Relaxed structures from a DFT study of Mn on Ru's site in Ru (P63/mmc)

They can include metastable forms and reference structures, such as a clean host or a free molecule. Learned potentials proposed many of the starting structures, and made any amorphous part.

A periodic cell (MnRu215, net moment 1.8 μB), relaxed in r2SCAN:
216
Lattice="12.1703 -7.0265 0 0 -14.0531 0 0 0 -17.0541" pbc="T T T"
Ru 9.464 -19.515 -15.988
Ru 8.114 -17.176 -15.988
Ru 10.814 -17.176 -15.988
Ru 4.056 -14.833 -15.988
Ru 6.761 -14.834 -15.988
Ru 9.469 -14.839 -15.988
Mn 0 -12.492 -15.988
Ru 2.706 -12.488 -15.988
Ru 5.402 -12.492 -15.988
Ru 8.114 -12.492 -15.988
Ru 10.818 -12.492 -15.988
Ru 1.356 -10.149 -15.988
Ru 4.057 -10.15 -15.988
Ru 6.761 -10.149 -15.988
Ru 9.469 -10.144 -15.988
Ru 0 -7.808 -15.988
Ru 2.701 -7.813 -15.988
Ru 5.409 -7.807 -15.988
Ru 8.114 -7.807 -15.988
Ru 10.82 -7.81 -15.988
Ru 1.352 -5.465 -15.988
Ru 4.057 -5.465 -15.988
Ru 6.768 -5.465 -15.988
Ru 0 -3.123 -15.988
Ru 2.701 -3.117 -15.988
Ru 5.409 -3.122 -15.988
Ru 1.35 -0.784 -15.988
Ru 9.468 -17.958 -13.86
Ru 5.409 -15.614 -13.856
Ru 8.114 -15.615 -13.856
Ru 10.818 -15.614 -13.856
Ru 4.057 -13.273 -13.856
Ru 6.761 -13.272 -13.857
Ru 9.465 -13.273 -13.857
Ru 2.702 -10.932 -13.86
Ru 5.409 -10.93 -13.856
Ru 8.114 -10.93 -13.857
Ru 10.818 -10.93 -13.856
Ru 1.352 -8.588 -13.856
Ru 4.057 -8.588 -13.856
Ru 6.761 -8.588 -13.856
Ru 9.465 -8.588 -13.856
Ru 0 -6.246 -13.856
Ru 2.705 -6.246 -13.857
Ru 5.409 -6.245 -13.857
Ru 8.113 -6.246 -13.856
Ru 1.352 -3.903 -13.856
Ru 4.056 -3.904 -13.857
Ru 6.762 -3.904 -13.856
Ru 0 -1.558 -13.86
Ru 2.705 -1.561 -13.856
Ru 10.822 -20.296 -13.848
Ru 1.348 -13.27 -13.848
Ru 0 -10.935 -13.848
Ru 8.114 -17.176 -11.726
Ru 10.816 -17.175 -11.722
Ru 4.056 -14.834 -11.725
Ru 6.761 -14.834 -11.725
Ru 9.466 -14.834 -11.724
Ru 0 -12.492 -11.732
Ru 2.706 -12.49 -11.722
Ru 5.409 -12.492 -11.724
Ru 8.114 -12.492 -11.725
Ru 10.818 -12.492 -11.725
Ru 1.354 -10.149 -11.722
Ru 4.056 -10.15 -11.726
Ru 6.761 -10.149 -11.725
Ru 9.466 -10.15 -11.724
Ru 0 -7.808 -11.725
Ru 2.705 -7.807 -11.724
Ru 5.409 -7.807 -11.725
Ru 8.114 -7.807 -11.725
Ru 10.818 -7.809 -11.722
Ru 1.352 -5.465 -11.725
Ru 4.057 -5.465 -11.725
Ru 6.761 -5.465 -11.724
Ru 9.464 -5.464 -11.722
Ru 0 -3.122 -11.726
Ru 2.705 -3.123 -11.724
Ru 5.409 -3.122 -11.725
Ru 1.352 -0.783 -11.722
Ru 9.467 -17.957 -9.596
Ru 5.409 -15.615 -9.593
Ru 8.114 -15.615 -9.593
Ru 10.817 -15.614 -9.592
Ru 1.352 -13.272 -9.594
Ru 4.058 -13.272 -9.592
Ru 6.761 -13.273 -9.593
Ru 9.466 -13.272 -9.593
Ru 0 -10.93 -9.594
Ru 2.704 -10.931 -9.596
Ru 5.409 -10.93 -9.593
Ru 8.113 -10.93 -9.593
Ru 10.818 -10.93 -9.593
Ru 1.353 -8.587 -9.592
Ru 4.056 -8.588 -9.593
Ru 6.761 -8.588 -9.593
Ru 9.466 -8.589 -9.592
Ru 0 -6.246 -9.593
Ru 2.704 -6.245 -9.593
Ru 5.409 -6.246 -9.593
Ru 8.113 -6.245 -9.592
Ru 10.818 -6.246 -9.594
Ru 1.352 -3.903 -9.593
Ru 4.057 -3.903 -9.593
Ru 6.762 -3.904 -9.593
Ru 0 -1.56 -9.596
Ru 2.705 -1.562 -9.592
Ru 8.115 -17.177 -7.461
Ru 10.818 -17.177 -7.461
Ru 4.057 -14.834 -7.461
Ru 6.761 -14.834 -7.461
Ru 9.466 -14.834 -7.461
Ru 0 -12.492 -7.461
Ru 2.704 -12.491 -7.461
Ru 5.409 -12.492 -7.461
Ru 8.114 -12.492 -7.461
Ru 10.818 -12.491 -7.461
Ru 1.352 -10.15 -7.461
Ru 4.056 -10.15 -7.461
Ru 6.761 -10.149 -7.461
Ru 9.466 -10.149 -7.461
Ru 0 -7.807 -7.461
Ru 2.704 -7.807 -7.461
Ru 5.409 -7.808 -7.461
Ru 8.113 -7.807 -7.461
Ru 10.819 -7.807 -7.461
Ru 1.352 -5.465 -7.461
Ru 4.057 -5.465 -7.461
Ru 6.761 -5.465 -7.461
Ru 9.466 -5.465 -7.461
Ru 0 -3.122 -7.461
Ru 2.705 -3.123 -7.461
Ru 5.409 -3.123 -7.461
Ru 1.352 -0.781 -7.461
Ru 9.467 -17.957 -5.326
Ru 5.409 -15.615 -5.33
Ru 8.114 -15.615 -5.329
Ru 10.817 -15.614 -5.33
Ru 1.352 -13.272 -5.328
Ru 4.058 -13.272 -5.33
Ru 6.761 -13.273 -5.33
Ru 9.466 -13.272 -5.33
Ru 0 -10.93 -5.328
Ru 2.704 -10.931 -5.326
Ru 5.409 -10.93 -5.329
Ru 8.113 -10.93 -5.33
Ru 10.818 -10.93 -5.329
Ru 1.353 -8.587 -5.33
Ru 4.056 -8.588 -5.329
Ru 6.761 -8.588 -5.33
Ru 9.466 -8.589 -5.33
Ru 0 -6.246 -5.33
Ru 2.704 -6.245 -5.33
Ru 5.409 -6.246 -5.33
Ru 8.113 -6.245 -5.33
Ru 10.818 -6.246 -5.328
Ru 1.352 -3.903 -5.329
Ru 4.057 -3.903 -5.33
Ru 6.762 -3.904 -5.329
Ru 0 -1.56 -5.326
Ru 2.705 -1.562 -5.33
Ru 8.114 -17.176 -3.196
Ru 10.816 -17.175 -3.2
Ru 4.056 -14.834 -3.197
Ru 6.761 -14.834 -3.198
Ru 9.466 -14.834 -3.198
Ru 0 -12.492 -3.19
Ru 2.706 -12.49 -3.2
Ru 5.409 -12.492 -3.198
Ru 8.114 -12.492 -3.197
Ru 10.818 -12.492 -3.198
Ru 1.354 -10.149 -3.2
Ru 4.056 -10.15 -3.196
Ru 6.761 -10.149 -3.198
Ru 9.466 -10.15 -3.198
Ru 0 -7.808 -3.197
Ru 2.705 -7.807 -3.198
Ru 5.409 -7.807 -3.198
Ru 8.114 -7.807 -3.197
Ru 10.818 -7.809 -3.2
Ru 1.352 -5.465 -3.198
Ru 4.057 -5.465 -3.197
Ru 6.761 -5.465 -3.198
Ru 9.464 -5.464 -3.2
Ru 0 -3.122 -3.196
Ru 2.705 -3.123 -3.198
Ru 5.409 -3.122 -3.198
Ru 1.352 -0.783 -3.2
Ru 10.822 -20.296 -1.075
Ru 9.468 -17.958 -1.063
Ru 5.409 -15.614 -1.066
Ru 8.114 -15.615 -1.066
Ru 10.818 -15.614 -1.067
Ru 1.348 -13.27 -1.075
Ru 4.057 -13.273 -1.067
Ru 6.761 -13.272 -1.065
Ru 9.465 -13.273 -1.065
Ru 0 -10.935 -1.075
Ru 2.702 -10.932 -1.063
Ru 5.409 -10.93 -1.066
Ru 8.114 -10.93 -1.065
Ru 10.818 -10.93 -1.066
Ru 1.352 -8.588 -1.067
Ru 4.057 -8.588 -1.066
Ru 6.761 -8.588 -1.066
Ru 9.465 -8.588 -1.067
Ru 0 -6.246 -1.066
Ru 2.705 -6.246 -1.065
Ru 5.409 -6.245 -1.065
Ru 8.113 -6.246 -1.067
Ru 1.352 -3.903 -1.066
Ru 4.056 -3.904 -1.065
Ru 6.762 -3.904 -1.066
Ru 0 -1.558 -1.063
Ru 2.705 -1.561 -1.067
